Relaxed structures from a DFT study of gaseous Mo(OH); name: hydroxomolybdenum

They can include metastable forms and fragments. An ion may have rearranged or come apart. Learned potentials proposed many of the starting structures.

The neutral form of Mo(OH) (1 H, 1 Mo and 1 O atoms, sextet), relaxed in ωB97X-D3(BJ):
3
pbc="F F F"
Mo -0.681 0.456 -1.228
O 0.028 0.128 0.531
H 0.653 -0.583 0.697

The cation of Mo(OH) (1 H, 1 Mo and 1 O atoms, charge +1, quintet), relaxed in ωB97X-D3(BJ):
3
pbc="F F F"
Mo -0.703 0.448 -1.227
O 0.021 0.076 0.431
H 0.683 -0.524 0.795

The anion of Mo(OH) (1 H, 1 Mo and 1 O atoms, charge -1, quintet), relaxed in ωB97X-D3(BJ):
3
pbc="F F F"
Mo -0.667 0.454 -1.228
O 0.043 0.156 0.587
H 0.625 -0.61 0.641
